Relaxed point defects in WNa2O4 (Fd-3m)

Each is one defect in a periodic cell, named by the atoms that it adds and removes. Nearby atoms may have rearranged, and its site needn't be the most stable one. Unless it was free, the lattice is the bulk crystal's, which may come from another functional.

F in place of one O atom (FNa24O47W12, charge -3), loosely relaxed in r2SCAN:
84
Lattice="-9.0889 -4.5444 4.5444 -4.5444 4.5444 9.0889 -4.5444 9.0889 -4.5444" pbc="T T T"
O -6.963 6.726 -2.314
Na -4.568 6.758 -2.271
O -4.678 2.369 -0.077
O -6.743 4.445 -0.094
O -9.179 6.928 -0.091
Na -2.31 2.238 -0.04
O -11.384 4.521 0.036
Na -9.146 4.556 0.025
Na -6.815 6.831 0.006
O -4.438 6.7 0.112
O -6.891 9.2 0.068
W -13.003 5.182 0.634
W -7.915 10.252 1.099
W -7.948 1.13 1.151
O -8.908 9.209 2.146
Na -2.281 -0.024 2.219
O -8.999 0.097 2.176
O -6.905 2.162 2.192
O -13.586 4.49 2.222
O -4.44 4.627 2.173
Na -4.536 2.255 2.268
O -2.147 2.377 2.349
Na -6.817 4.531 2.268
Na -9.089 6.823 2.275
O -6.715 6.906 2.346
O -4.676 -0.111 2.399
O -11.236 2.333 2.398
O -9.167 4.429 2.383
F -11.146 7.125 2.489
W -5.708 -1.139 3.447
W -10.221 3.407 3.41
W -5.677 7.952 3.377
O -9.181 2.377 4.45
O -6.706 8.977 4.434
O -9.082 -2.352 4.508
O -6.714 -0.061 4.462
O -11.252 4.43 4.46
Na -4.545 4.541 4.52
Na -13.607 4.554 4.479
Na -11.354 6.827 4.549
O -13.722 6.92 4.452
Na -9.116 9.071 4.513
O -9.174 11.344 4.499
Na -9.06 -0.056 4.57
O -11.457 0.087 4.638
O -4.414 2.174 4.589
O -6.928 4.65 4.607
Na -6.763 2.317 4.681
O -8.962 6.729 4.667
O -11.484 9.209 4.722
W -12.48 1.124 5.688
W -7.947 5.666 5.684
W -12.534 10.248 5.717
O -11.438 2.162 6.724
O -9.029 4.652 6.699
O -15.956 6.733 6.674
O -6.93 6.736 6.704
O -13.56 9.194 6.746
Na -11.369 4.528 6.811
O -4.669 4.503 6.755
Na -13.63 6.83 6.82
Na -6.818 9.075 6.811
O -9.166 -0.063 6.918
Na -6.744 0.144 6.886
Na -8.943 2.32 6.872
O -13.73 4.451 6.883
O -11.285 6.903 6.919
O -9.192 8.965 6.927
O -6.592 2.49 7.026
W -10.179 -1.144 7.921
W -10.25 7.945 7.959
W -5.492 3.587 8.133
O -13.712 2.375 8.946
O -11.233 -0.12 8.953
O -6.913 4.462 8.962
Na -11.365 2.254 9.086
Na -9.132 4.535 9.089
Na -15.921 6.785 9.069
O -9.046 2.167 9.218
O -11.468 4.632 9.188
O -13.525 6.706 9.195
Na -13.665 2.265 11.302
Na -11.402 -0.01 11.358
O -11.275 2.389 11.468

F in place of one O atom (FNa24O47W12, charge -2, atomic moments summing to 0.9 μB), loosely relaxed in r2SCAN:
84
Lattice="-9.0889 -4.5444 4.5444 -4.5444 4.5444 9.0889 -4.5444 9.0889 -4.5444" pbc="T T T"
O -6.951 6.721 -2.307
Na -4.579 6.787 -2.294
O -4.659 2.375 -0.077
O -6.718 4.445 -0.085
O -9.172 6.939 -0.09
Na -2.255 2.241 -0.006
O -11.394 4.591 -0.04
Na -9.149 4.573 0.022
Na -6.814 6.834 0.009
O -4.435 6.71 0.12
O -6.888 9.2 0.094
W -12.961 5.206 0.68
W -7.942 1.145 1.148
W -7.916 10.253 1.114
O -8.988 0.117 2.168
O -6.907 2.178 2.184
O -13.661 4.553 2.215
O -4.439 4.65 2.177
O -8.907 9.205 2.153
Na -11.348 -0.001 2.283
Na -2.321 -0.009 2.28
Na -4.528 2.27 2.282
Na -6.82 4.54 2.282
Na -9.082 6.827 2.273
O -4.679 -0.095 2.408
O -11.254 2.364 2.382
O -2.159 2.399 2.366
O -9.169 4.441 2.379
O -6.697 6.912 2.364
F -11.143 7.117 2.497
W -10.233 3.427 3.4
W -5.667 7.955 3.394
W -5.705 -1.131 3.451
O -9.198 2.396 4.435
O -6.695 8.973 4.447
O -9.039 -2.284 4.532
O -6.704 -0.047 4.461
O -11.255 4.444 4.461
Na -13.61 4.571 4.481
O -13.722 6.934 4.461
Na -9.122 9.045 4.512
O -9.211 11.287 4.464
Na -9.047 -0.04 4.581
O -11.465 0.11 4.649
O -4.411 2.177 4.604
Na -4.529 4.529 4.553
O -6.91 4.653 4.623
Na -11.357 6.83 4.56
Na -6.77 2.307 4.655
O -8.945 6.705 4.686
O -11.481 9.204 4.725
W -12.483 1.14 5.695
W -7.929 5.655 5.705
W -12.518 10.253 5.717
O -11.445 2.177 6.723
O -9.014 4.655 6.722
O -15.948 6.724 6.685
O -6.911 6.718 6.722
O -13.536 9.197 6.744
Na -11.354 4.54 6.81
O -4.594 4.452 6.821
Na -13.628 6.838 6.824
O -9.169 -0.051 6.927
Na -6.752 0.14 6.879
Na -8.968 2.311 6.863
O -13.723 4.449 6.905
O -11.267 6.91 6.941
O -9.183 8.966 6.938
O -6.611 2.518 7.005
W -10.178 -1.133 7.929
W -10.232 7.949 7.97
W -5.516 3.565 8.127
O -11.228 -0.101 8.952
O -13.711 2.377 8.961
O -6.851 4.419 9.047
Na -11.351 2.269 9.097
Na -9.096 4.526 9.107
Na -15.947 6.812 9.06
O -9.033 2.17 9.221
O -11.465 4.652 9.189
O -13.519 6.716 9.199
Na -11.35 0.004 11.319
Na -13.631 2.261 11.344
O -11.258 2.41 11.455

F in place of one O atom (FNa52O103W26, charge +1), relaxed in r2SCAN:
182
Lattice="13.6333 4.5444 0 4.5444 0 13.6333 0 -13.6333 4.5444" pbc="T T T"
W 10.221 1.139 1.135
O 4.637 -4.434 2.166
O 6.7 -2.368 2.162
O 9.188 0.101 2.163
O 11.255 2.174 2.173
Na 2.271 -4.551 2.263
Na 9.085 -2.272 2.261
O 2.349 -2.131 2.348
O 4.385 -0.047 2.331
Na 6.815 -0.008 2.265
Na 13.609 2.218 2.278
O 11.462 -2.172 2.377
O 13.53 -0.108 2.364
W 7.935 -5.678 3.404
W 3.384 -1.102 3.383
W 12.494 -1.135 3.405
O 8.961 -6.717 4.443
O 6.902 -4.642 4.436
O 13.531 -2.162 4.445
O 4.422 -2.123 4.418
O 11.462 -0.098 4.435
O 2.335 -0.046 4.385
O 8.998 2.383 4.445
O 4.382 -11.296 4.488
O 2.33 -9.243 4.489
O 11.483 -9.175 4.46
Na 9.079 -9.089 4.535
Na 2.269 -6.802 4.539
Na 11.293 -6.816 4.523
Na 4.534 -4.527 4.543
Na 13.604 -4.483 4.517
Na 6.812 -2.27 4.533
Na 9.085 -0.001 4.536
O 6.696 -8.991 4.648
O 11.258 -4.455 4.643
O 2.168 -4.424 4.632
O 9.189 -2.378 4.643
O 6.7 0.11 4.634
O 13.732 2.177 4.635
Na 11.356 2.266 4.554
O 13.738 -6.974 4.663
O 4.634 -6.92 4.653
W 1.136 -12.496 5.684
W 5.671 -7.952 5.684
W 10.223 -3.414 5.673
W 5.674 1.146 5.671
W 14.766 1.144 5.673
O 4.634 -8.99 6.718
O 13.748 -8.979 6.666
O 6.706 -6.92 6.714
O 9.195 -4.448 6.711
O 2.17 -2.364 6.7
O 11.263 -2.386 6.707
O 4.634 0.115 6.699
O 13.738 0.109 6.709
F 2.248 -11.387 6.786
Na 4.671 -11.323 6.848
Na 11.3 -9.108 6.823
Na 2.303 -8.948 6.849
Na 9.085 -6.811 6.814
Na 6.817 -4.544 6.813
Na 4.547 -2.255 6.811
Na 13.625 -2.268 6.813
Na 11.362 -0.002 6.813
O 6.947 -11.268 6.912
O 8.985 -9.178 6.916
O 2.365 -6.667 6.908
O 11.497 -6.738 6.892
O 13.578 -4.7 6.875
O 4.447 -4.617 6.919
O 6.921 -2.168 6.9
O 8.989 -0.103 6.906
O 11.466 2.377 6.923
W 12.524 -5.7 7.927
W 7.955 -1.138 7.937
W 7.964 -10.222 7.953
W 3.411 -5.649 7.951
O 13.582 -6.751 8.925
O 6.918 -9.197 8.981
O 4.437 -6.698 8.976
O 11.502 -4.664 8.965
O 8.987 -2.173 8.972
O 6.916 -0.101 8.966
O 16.014 -0.078 8.993
O 13.531 2.377 8.992
Na 4.559 -9.068 9.101
Na 13.605 -9.117 9.149
Na 6.817 -6.815 9.09
Na 9.1 -4.553 9.081
Na 11.361 -2.269 9.078
Na 4.541 0.008 9.081
Na 13.634 0.005 9.084
Na 15.911 2.282 9.087
O 4.637 -11.45 9.18
Na 2.308 -11.317 9.221
O 2.175 -8.986 9.179
O 11.261 -8.987 9.182
O 9.196 -6.922 9.183
O 6.716 -4.439 9.187
O 4.654 -2.364 9.191
O 13.739 -2.378 9.178
O 11.256 0.108 9.189
W 10.226 -7.954 10.221
W 5.687 -3.403 10.22
W 14.774 -3.405 10.217
W 10.218 1.134 10.225
O 11.264 -6.915 11.244
O 13.741 -4.444 11.245
O 6.711 -11.462 11.251
O 9.192 -8.982 11.258
O 4.652 -4.432 11.257
O 6.721 -2.37 11.259
O 15.802 -2.371 11.253
Na 9.095 -2.285 11.344
Na 6.82 -0.021 11.296
O 9.18 0.098 11.258
O 11.244 2.169 11.265
Na 9.09 -11.359 11.364
Na 6.815 -9.088 11.361
Na 15.899 -9.09 11.363
Na 4.547 -6.805 11.358
Na 13.622 -6.811 11.36
Na 11.363 -4.538 11.36
Na 15.913 0.011 11.364
Na 13.63 2.275 11.359
O 4.432 -9.188 11.461
O 13.53 -9.183 11.475
O 6.921 -6.723 11.457
O 15.995 -6.714 11.492
O 8.989 -4.656 11.46
O 11.468 -2.166 11.454
O 4.457 -0.084 11.482
O 13.539 -0.103 11.455
O 16.015 2.394 11.47
W 3.409 -10.217 12.509
W 12.495 -10.223 12.506
W 7.954 -5.692 12.492
W 12.504 -1.134 12.489
W 17.049 3.42 12.505
O 4.452 -11.252 13.532
O 11.456 -9.196 13.539
O 8.986 -6.724 13.529
O 6.914 -4.664 13.529
O 16.015 -4.639 13.545
O 4.456 -2.151 13.543
O 13.536 -2.172 13.519
O 11.472 -0.099 13.527
Na 6.817 -11.364 13.63
Na 9.083 -9.091 13.641
Na 11.356 -6.822 13.626
Na 4.536 -4.55 13.628
Na 13.635 -4.542 13.629
Na 6.821 -2.34 13.61
Na 15.906 -2.269 13.632
Na 9.144 -0.029 13.604
O 9.182 -11.463 13.741
O 6.712 -8.993 13.741
O 15.803 -8.982 13.74
O 4.649 -6.923 13.734
O 13.728 -6.917 13.734
O 11.255 -4.442 13.734
O 9.178 -2.373 13.727
O 6.656 0.113 13.743
O 15.802 0.108 13.734
O 13.738 2.176 13.732
W 5.676 -7.959 14.771
W 14.763 -7.949 14.768
W 10.217 -3.407 14.762
O 4.642 -8.996 15.806
O 13.731 -8.984 15.802
O 6.712 -6.932 15.811
O 15.798 -6.915 15.804
Na 4.517 -11.358 15.851
Na 11.351 -9.087 15.906
Na 9.084 -6.816 15.909
Na 15.891 -4.538 15.904
O 6.889 -11.284 16.041
O 8.959 -9.209 16.043
O 11.447 -6.713 16.004
O 13.518 -4.648 16.006
W 7.925 -10.245 17.067
Na 11.361 -11.358 18.171

F in place of one O atom (FNa52O103W26, charge -1), loosely relaxed in r2SCAN:
182
Lattice="13.6333 4.5444 0 4.5444 0 13.6333 0 -13.6333 4.5444" pbc="T T T"
W 10.212 1.13 1.137
O 4.646 -4.448 2.164
O 6.717 -2.378 2.163
O 9.18 0.094 2.174
O 11.238 2.152 2.187
Na 2.273 -4.541 2.268
Na 9.086 -2.268 2.265
Na 6.813 0.002 2.275
Na 13.613 2.22 2.271
O 2.372 -2.179 2.367
O 11.454 -2.179 2.378
O 4.458 -0.111 2.373
O 13.534 -0.131 2.378
W 7.94 -5.668 3.396
W 12.494 -1.152 3.414
W 3.397 -1.126 3.393
O 4.451 -11.254 4.435
O 2.376 -9.171 4.434
O 11.368 -9.183 4.449
O 8.963 -6.701 4.436
O 6.909 -4.632 4.43
O 4.431 -2.165 4.429
O 13.525 -2.186 4.446
O 11.467 -0.108 4.448
O 8.986 2.38 4.446
Na 6.801 -11.35 4.55
Na 9.079 -9.092 4.532
O 13.638 -6.897 4.548
Na 2.274 -6.817 4.547
Na 11.312 -6.815 4.524
Na 4.534 -4.537 4.546
Na 6.805 -2.263 4.528
O 2.377 -0.111 4.453
Na 9.099 0 4.539
Na 11.367 2.276 4.543
O 6.726 -8.969 4.631
O 4.654 -6.89 4.635
Na 13.652 -4.597 4.562
O 11.25 -4.435 4.643
O 9.185 -2.373 4.642
O 2.169 -4.452 4.652
O 6.737 0.097 4.654
O 13.736 2.153 4.663
W 0.702 -12.933 5.247
W 5.705 -7.918 5.663
W 10.22 -3.404 5.679
W 5.71 1.122 5.708
W 14.773 1.124 5.694
O 13.64 -9.088 6.739
O 4.688 -8.934 6.711
O 6.741 -6.885 6.699
O 9.186 -4.44 6.711
O 2.171 -2.391 6.734
O 11.254 -2.369 6.711
O 4.659 0.088 6.728
O 13.739 0.086 6.725
Na 4.548 -11.352 6.819
Na 2.276 -9.069 6.827
Na 11.314 -9.107 6.817
Na 9.102 -6.812 6.811
Na 6.82 -4.534 6.809
Na 4.543 -2.275 6.8
Na 13.633 -2.286 6.824
Na 2.28 -0.007 6.799
Na 11.374 -0.006 6.824
Na 9.104 2.264 6.815
O 6.919 -11.261 6.924
O 8.964 -9.183 6.923
O 2.369 -6.693 6.924
O 11.457 -6.716 6.911
O 4.446 -4.644 6.916
O 13.523 -4.629 6.92
O 6.931 -2.173 6.904
O 9.005 -0.111 6.914
O 11.474 2.365 6.92
F 2.467 -11.151 7.012
W 12.508 -5.691 7.94
W 7.967 -1.145 7.943
W 7.943 -10.224 7.96
W 3.411 -5.672 7.958
O 6.907 -9.193 8.993
Na 13.654 -9.082 9.039
O 4.444 -6.717 8.982
O 13.523 -6.715 8.997
O 11.47 -4.657 8.976
O 8.995 -2.178 8.982
O 6.933 -0.108 8.968
O 16.018 -0.09 8.999
O 13.545 2.384 8.989
Na 2.271 -11.356 9.088
Na 4.507 -9.102 9.057
Na 6.811 -6.823 9.078
Na 9.102 -4.557 9.08
Na 11.365 -2.275 9.079
Na 4.537 -0.004 9.077
Na 13.656 0.007 9.099
Na 15.936 2.302 9.148
O 4.692 -11.462 9.24
O 11.253 -8.989 9.198
O 2.162 -8.93 9.239
O 9.185 -6.924 9.19
O 6.723 -4.454 9.177
O 4.664 -2.391 9.162
O 13.719 -2.344 9.201
O 11.271 0.105 9.189
W 10.221 -7.953 10.227
W 5.687 -3.419 10.211
W 10.24 1.142 10.224
W 14.75 -3.365 10.255
O 4.663 -4.467 11.24
O 6.735 -2.397 11.237
O 6.747 -11.48 11.29
O 9.189 -8.99 11.261
O 11.251 -6.915 11.261
Na 13.626 -6.807 11.345
O 13.724 -4.418 11.281
O 15.787 -2.326 11.283
Na 6.817 -0.022 11.316
O 9.206 0.105 11.25
O 11.278 2.173 11.256
O 4.433 -9.18 11.45
Na 6.806 -9.109 11.356
Na 4.536 -6.82 11.353
Na 11.364 -4.536 11.356
Na 9.095 -2.264 11.365
O 4.449 -0.096 11.365
Na 15.932 0.075 11.389
Na 13.69 2.302 11.389
O 13.528 -9.192 11.452
O 6.924 -6.731 11.454
O 15.998 -6.71 11.46
O 8.989 -4.655 11.46
O 11.466 -2.158 11.458
O 13.533 -0.084 11.476
O 16.087 2.461 11.543
W 3.402 -10.217 12.484
W 12.506 -10.227 12.494
W 7.957 -5.698 12.488
W 12.492 -1.122 12.499
W 17.146 3.513 12.6
O 4.445 -11.25 13.505
O 11.463 -9.194 13.522
O 8.99 -6.729 13.526
O 6.92 -4.676 13.527
O 16.007 -4.641 13.528
O 4.447 -2.27 13.535
O 13.52 -2.162 13.534
O 11.449 -0.099 13.531
Na 6.82 -11.368 13.646
Na 9.085 -9.099 13.636
Na 11.357 -6.824 13.625
Na 4.533 -4.56 13.626
Na 13.631 -4.542 13.635
Na 6.812 -2.326 13.611
Na 15.901 -2.275 13.635
O 6.74 0.004 13.64
Na 9.04 0.019 13.645
O 9.202 -11.463 13.731
O 6.713 -8.988 13.729
O 15.785 -8.973 13.705
O 4.644 -6.923 13.727
O 13.721 -6.914 13.719
O 11.257 -4.448 13.731
O 9.194 -2.385 13.728
O 15.786 0.082 13.749
O 13.707 2.158 13.749
W 5.681 -7.951 14.763
W 14.755 -7.951 14.752
W 10.224 -3.413 14.766
O 4.643 -8.978 15.795
O 13.706 -8.972 15.781
O 6.713 -6.915 15.797
O 15.778 -6.903 15.78
Na 4.518 -11.361 15.857
Na 11.346 -9.091 15.903
Na 9.082 -6.825 15.908
Na 15.907 -4.546 15.914
O 6.908 -11.263 16.003
O 8.971 -9.202 16.01
O 11.453 -6.704 15.995
O 13.526 -4.638 16
W 7.936 -10.235 17.052

F in place of one O atom (FNa52O103W26, atomic moments summing to 0.8 μB), relaxed in r2SCAN:
182
Lattice="13.6333 4.5444 0 4.5444 0 13.6333 0 -13.6333 4.5444" pbc="T T T"
W 10.21 1.131 1.131
O 4.647 -4.444 2.17
O 6.71 -2.371 2.167
O 9.178 0.096 2.165
O 11.241 2.158 2.172
Na 2.275 -4.546 2.267
Na 9.086 -2.273 2.262
Na 6.812 0.002 2.269
Na 13.607 2.206 2.28
O 2.366 -2.153 2.366
O 11.458 -2.178 2.376
O 4.43 -0.063 2.358
O 13.533 -0.121 2.369
W 7.961 -5.678 3.408
W 3.391 -1.098 3.389
W 12.494 -1.145 3.408
O 2.392 -9.153 4.435
O 11.459 -9.191 4.445
O 9 -6.707 4.439
O 6.924 -4.646 4.442
O 13.53 -2.172 4.444
O 4.426 -2.131 4.42
O 2.365 -0.063 4.433
O 11.464 -0.103 4.437
O 8.985 2.375 4.44
Na 6.801 -11.353 4.547
O 4.41 -11.27 4.471
Na 9.089 -9.083 4.536
Na 2.271 -6.798 4.537
Na 4.544 -4.523 4.542
Na 6.814 -2.268 4.537
Na 9.084 -0.005 4.538
Na 11.357 2.273 4.545
O 6.707 -8.98 4.647
Na 11.431 -6.824 4.567
Na 13.657 -4.549 4.563
O 2.17 -4.433 4.642
O 9.192 -2.379 4.639
O 6.704 0.11 4.645
O 13.732 2.17 4.647
O 4.647 -6.903 4.654
O 11.266 -4.44 4.65
O 13.87 -6.849 4.783
W 1.126 -12.724 5.672
W 5.678 -7.944 5.683
W 10.226 -3.408 5.678
W 5.671 1.148 5.675
W 14.77 1.143 5.68
F 2.128 -11.234 6.677
O 13.665 -9.122 6.709
O 4.641 -8.973 6.72
O 6.716 -6.917 6.717
O 9.193 -4.442 6.714
O 2.17 -2.361 6.71
O 11.253 -2.367 6.711
O 4.637 0.117 6.711
O 13.737 0.111 6.716
Na 4.554 -11.331 6.818
Na 11.336 -9.101 6.819
Na 2.268 -8.997 6.811
Na 9.097 -6.814 6.81
Na 6.819 -4.544 6.813
Na 4.543 -2.251 6.808
Na 13.624 -2.248 6.81
Na 11.358 0.005 6.814
O 6.914 -11.257 6.919
O 8.978 -9.189 6.916
O 2.369 -6.676 6.912
O 11.468 -6.709 6.916
O 4.446 -4.622 6.919
O 13.524 -4.605 6.933
O 6.918 -2.168 6.908
O 8.985 -0.1 6.911
O 11.463 2.377 6.919
W 12.511 -5.677 7.942
W 7.953 -1.137 7.943
W 7.949 -10.224 7.952
W 3.411 -5.656 7.951
O 6.916 -9.192 8.987
O 4.439 -6.7 8.979
O 13.561 -6.724 8.954
O 11.477 -4.662 8.995
O 8.986 -2.172 8.978
O 6.919 -0.103 8.975
O 16.013 -0.083 8.991
O 13.534 2.379 8.983
Na 2.274 -11.327 9.112
Na 4.549 -9.078 9.095
Na 13.625 -9.103 9.091
Na 6.816 -6.818 9.091
Na 9.099 -4.552 9.084
Na 11.363 -2.275 9.078
Na 4.542 0.015 9.092
Na 13.632 0.01 9.089
Na 15.914 2.282 9.09
O 4.637 -11.451 9.183
O 2.177 -8.971 9.183
O 11.256 -8.987 9.191
O 9.189 -6.923 9.189
O 6.717 -4.446 9.182
O 4.653 -2.369 9.184
O 13.74 -2.362 9.19
O 11.259 0.106 9.188
W 10.225 -7.951 10.225
W 5.683 -3.411 10.214
W 14.773 -3.398 10.22
W 10.223 1.138 10.222
O 6.722 -2.384 11.247
O 6.707 -11.458 11.256
O 9.191 -8.983 11.26
O 11.261 -6.916 11.255
O 4.65 -4.441 11.253
O 13.741 -4.437 11.251
O 15.806 -2.367 11.257
Na 6.815 -0.011 11.335
O 9.191 0.101 11.252
O 11.255 2.17 11.261
Na 9.085 -11.357 11.361
Na 6.817 -9.087 11.363
Na 15.894 -9.076 11.366
Na 4.548 -6.809 11.361
Na 13.63 -6.811 11.351
Na 11.365 -4.538 11.363
Na 9.091 -2.276 11.354
Na 15.911 0.012 11.366
Na 13.635 2.281 11.357
O 4.444 -9.187 11.473
O 13.526 -9.186 11.459
O 6.924 -6.723 11.459
O 16.009 -6.708 11.475
O 8.987 -4.651 11.465
O 11.464 -2.165 11.455
O 4.442 -0.099 11.461
O 13.532 -0.096 11.46
O 16.01 2.389 11.466
W 3.41 -10.219 12.51
W 12.497 -10.221 12.496
W 7.957 -5.692 12.496
W 12.495 -1.13 12.491
W 17.048 3.414 12.504
O 4.44 -11.248 13.55
O 11.463 -9.19 13.531
O 8.994 -6.721 13.531
O 6.915 -4.667 13.531
O 16.007 -4.639 13.539
O 4.436 -2.19 13.526
O 13.529 -2.167 13.522
O 11.459 -0.1 13.526
Na 6.81 -11.361 13.64
Na 9.091 -9.09 13.639
Na 11.369 -6.818 13.633
Na 4.533 -4.553 13.629
Na 13.64 -4.539 13.627
Na 6.82 -2.338 13.611
Na 15.904 -2.277 13.634
Na 9.09 -0.015 13.617
O 9.188 -11.463 13.732
O 6.718 -8.987 13.739
O 15.804 -8.983 13.737
O 4.645 -6.923 13.738
O 13.743 -6.912 13.736
O 11.264 -4.444 13.737
O 9.193 -2.384 13.731
O 6.706 -0.031 13.663
O 15.793 0.097 13.734
O 13.724 2.17 13.732
W 5.682 -7.954 14.772
W 14.774 -7.948 14.773
W 10.227 -3.412 14.769
O 4.651 -8.983 15.811
O 13.733 -8.982 15.799
O 6.719 -6.917 15.801
O 15.809 -6.919 15.811
Na 11.359 -9.088 15.904
Na 9.092 -6.823 15.914
Na 15.907 -4.549 15.915
Na 4.566 -11.366 15.982
O 6.916 -11.255 16.011
O 8.995 -9.208 16.019
O 11.471 -6.716 16.011
O 13.531 -4.643 16.001
W 7.944 -10.224 17.053

F in place of one O atom (FNa24O47W12, atomic moments summing to 0.9 μB), loosely relaxed in HSE06:
84
Lattice="-9.0889 -4.5444 4.5444 -4.5444 4.5444 9.0889 -4.5444 9.0889 -4.5444" pbc="T T T"
O -6.937 6.693 -2.373
Na -4.566 6.755 -2.27
O -4.639 2.377 -0.107
O -6.702 4.432 -0.109
O -9.234 6.909 -0.081
Na -2.195 2.267 0.022
O -11.476 4.518 0.032
Na -9.082 4.523 -0.018
Na -6.827 6.807 -0.002
O -4.437 6.693 0.109
O -6.937 9.18 0.103
W -7.947 1.129 1.141
W -12.499 5.461 1.131
W -7.959 10.218 1.128
F -11.508 6.934 2.122
O -8.976 0.107 2.175
O -6.922 2.172 2.16
O -13.597 4.52 2.157
O -4.429 4.646 2.171
O -8.991 9.198 2.166
Na -11.35 -0.002 2.282
Na -2.297 -0.013 2.271
Na -4.538 2.265 2.269
Na -6.816 4.545 2.267
Na -9.068 6.841 2.275
O -4.651 -0.126 2.387
O -11.265 2.399 2.367
O -2.165 2.381 2.373
O -9.212 4.477 2.36
O -6.702 6.916 2.38
W -5.696 -1.138 3.418
W -10.244 3.442 3.388
W -5.677 7.944 3.414
O -6.697 -0.067 4.425
O -9.216 2.419 4.416
O -11.271 4.477 4.42
O -13.711 6.909 4.397
O -6.715 8.966 4.44
O -9.211 11.452 4.42
Na -6.823 2.299 4.529
Na -13.65 4.524 4.549
Na -4.543 4.548 4.549
Na -9.089 9.087 4.542
Na -9.067 0 4.565
O -4.438 2.167 4.649
O -6.928 4.662 4.646
O -8.985 6.716 4.647
Na -11.356 6.841 4.566
O -11.466 9.198 4.641
O -11.456 0.107 4.656
O -8.85 -2.309 4.78
W -12.491 1.129 5.684
W -7.952 5.689 5.68
W -12.503 10.218 5.672
O -11.472 2.172 6.709
O -8.986 4.662 6.705
O -16.004 6.693 6.694
O -6.919 6.709 6.712
O -13.528 9.181 6.695
Na -6.823 0.098 6.808
Na -9.102 2.299 6.808
Na -11.365 4.545 6.816
Na -13.634 6.807 6.805
O -9.206 -0.067 6.934
O -6.719 2.42 6.913
O -13.741 4.432 6.929
O -4.649 4.449 6.919
O -11.251 6.916 6.93
O -9.191 8.966 6.917
W -10.213 -1.138 7.935
W -5.679 3.425 7.952
W -10.218 7.944 7.955
O -11.243 -0.126 8.98
O -13.738 2.377 8.992
O -6.711 4.449 8.982
Na -11.362 2.265 9.093
Na -9.082 4.548 9.089
Na -15.902 6.754 9.065
O -8.983 2.167 9.194
O -11.461 4.646 9.203
O -13.522 6.693 9.194
Na -11.361 -0.014 11.334
Na -13.609 2.267 11.435
O -11.258 2.381 11.466

F in place of one O atom (FNa24O47W12, charge -1), loosely relaxed in HSE06:
84
Lattice="-9.0889 -4.5444 4.5444 -4.5444 4.5444 9.0889 -4.5444 9.0889 -4.5444" pbc="T T T"
O -6.943 6.736 -2.325
Na -4.565 6.772 -2.266
O -4.673 2.381 -0.086
O -6.716 4.446 -0.103
O -9.188 6.941 -0.1
Na -2.309 2.278 -0.008
O -11.43 4.561 0.023
Na -9.129 4.568 0.022
Na -6.819 6.84 0.013
O -4.433 6.708 0.127
O -6.892 9.209 0.103
W -12.92 5.255 0.711
W -7.939 1.139 1.147
W -7.911 10.259 1.122
O -8.979 0.114 2.166
O -6.913 2.168 2.178
O -13.612 4.56 2.201
O -4.431 4.651 2.171
O -8.908 9.234 2.163
Na -11.355 -0.004 2.277
Na -2.317 -0.003 2.289
Na -4.535 2.27 2.286
Na -6.821 4.542 2.281
Na -9.079 6.831 2.282
Na -11.312 9.18 2.321
O -4.684 -0.105 2.403
O -11.249 2.372 2.383
O -2.147 2.392 2.362
O -9.18 4.434 2.382
O -6.695 6.919 2.373
F -11.145 7.084 2.486
W -5.706 -1.131 3.444
W -10.229 3.421 3.403
W -5.669 7.953 3.397
O -9.197 2.396 4.436
O -13.731 6.94 4.443
O -6.695 8.967 4.44
O -6.713 -0.067 4.455
O -11.25 4.435 4.452
Na -4.531 4.536 4.543
Na -13.61 4.568 4.503
Na -9.117 9.061 4.516
O -9.179 11.379 4.453
O -9.069 -2.342 4.566
Na -9.066 -0.019 4.566
O -4.408 2.178 4.625
Na -6.784 2.298 4.615
O -6.908 4.651 4.647
Na -11.351 6.831 4.553
O -11.467 0.114 4.654
O -8.934 6.709 4.699
O -11.47 9.233 4.724
W -12.486 1.139 5.693
W -7.925 5.662 5.708
W -12.511 10.258 5.722
O -11.455 2.168 6.719
O -8.986 4.651 6.725
O -15.957 6.736 6.69
O -6.903 6.707 6.73
O -13.529 9.209 6.741
Na -9.018 2.298 6.849
Na -11.351 4.542 6.811
O -4.625 4.451 6.845
Na -13.619 6.84 6.813
O -9.177 -0.068 6.919
O -13.736 4.446 6.916
O -11.26 6.919 6.937
O -9.192 8.967 6.937
O -6.621 2.489 7.012
W -10.188 -1.13 7.926
W -10.235 7.953 7.964
W -5.568 3.516 8.065
O -11.229 -0.105 8.949
O -13.718 2.382 8.96
O -6.787 4.451 9.008
Na -11.347 2.27 9.097
Na -9.09 4.536 9.102
Na -15.898 6.772 9.067
O -9.007 2.178 9.224
O -11.462 4.651 9.202
O -13.506 6.708 9.2
Na -11.344 -0.003 11.317
Na -13.64 2.278 11.324
O -11.271 2.392 11.485
